Relaxed point defects in Sc2ZnN (Cmcm)

Each is one defect in a periodic cell, named by the atoms that it adds and removes. Nearby atoms may have rearranged, and its site needn't be the most stable one. Unless it was free, the lattice is the bulk crystal's, which may come from another functional.

One interstitial N atom (N19Sc36Zn18), relaxed in r2SCAN with the lattice free:
73
Lattice="9.5425 0 0 -4.7713 -8.5058 0 0 0 -13.368" pbc="T T T"
Sc -1.595 -6.681 -12.348
Sc 1.58 -3.592 -12.259
Sc 4.773 -3.592 -12.259
Sc 1.61 -6.686 -12.227
Sc 4.743 -6.686 -12.227
N 0 -5.101 -12.236
N 3.177 -5.104 -12.246
N 6.353 -5.101 -12.236
Sc -1.595 -3.565 -12.232
Zn 1.559 -0.693 -12.234
Zn 4.794 -0.693 -12.234
Zn 7.948 -0.681 -12.241
Zn -3.17 -7.848 -10.021
Zn -0.019 -7.848 -10.021
Zn 3.177 -7.843 -10.014
Sc -0.007 -4.951 -10.021
Sc 6.36 -4.951 -10.021
Sc 3.177 -4.945 -10.016
N -1.595 -3.426 -10.021
N 1.584 -3.431 -10.021
N 4.769 -3.431 -10.021
Sc 0 -1.841 -10.014
Sc 3.177 -1.847 -10.032
Sc 6.353 -1.841 -10.014
Sc -1.595 -6.686 -7.793
Sc 1.583 -6.69 -7.793
Sc 4.77 -6.69 -7.793
N -0.003 -5.101 -7.793
N 3.177 -5.108 -7.793
N 6.356 -5.101 -7.793
Sc -1.595 -3.581 -7.793
Sc 1.588 -3.578 -7.793
Sc 4.765 -3.578 -7.793
Zn 1.6 -0.688 -7.793
Zn 4.753 -0.688 -7.793
Zn 7.948 -0.689 -7.793
Zn -3.17 -7.848 -5.565
Zn -0.019 -7.848 -5.565
Zn 3.177 -7.843 -5.572
Sc -0.007 -4.951 -5.565
Sc 6.36 -4.951 -5.565
Sc 3.177 -4.945 -5.57
N -1.595 -3.426 -5.564
N 1.584 -3.431 -5.565
N 4.769 -3.431 -5.565
Sc 0 -1.841 -5.572
Sc 3.177 -1.847 -5.554
Sc 6.353 -1.841 -5.572
Sc 1.61 -6.686 -3.359
Sc 4.743 -6.686 -3.359
Sc -1.595 -3.565 -3.354
Zn 1.559 -0.693 -3.352
Zn 4.794 -0.693 -3.352
N 0 -5.101 -3.35
N 3.177 -5.104 -3.34
N 6.353 -5.101 -3.35
Sc 1.58 -3.592 -3.327
Sc 4.773 -3.592 -3.327
Zn 7.948 -0.681 -3.345
Sc -1.595 -6.681 -3.237
Zn -3.278 -7.883 -1.109
Zn 0.088 -7.883 -1.109
Zn 3.177 -7.838 -1.109
N -1.595 -6.564 -1.109
Sc -0.066 -4.982 -1.109
Sc 3.177 -4.971 -1.109
Sc 6.42 -4.982 -1.109
N -1.595 -3.41 -1.109
N 1.595 -3.431 -1.109
N 4.758 -3.431 -1.109
Sc 3.177 -1.863 -1.109
Sc 0.002 -1.842 -1.109
Sc 6.351 -1.842 -1.109
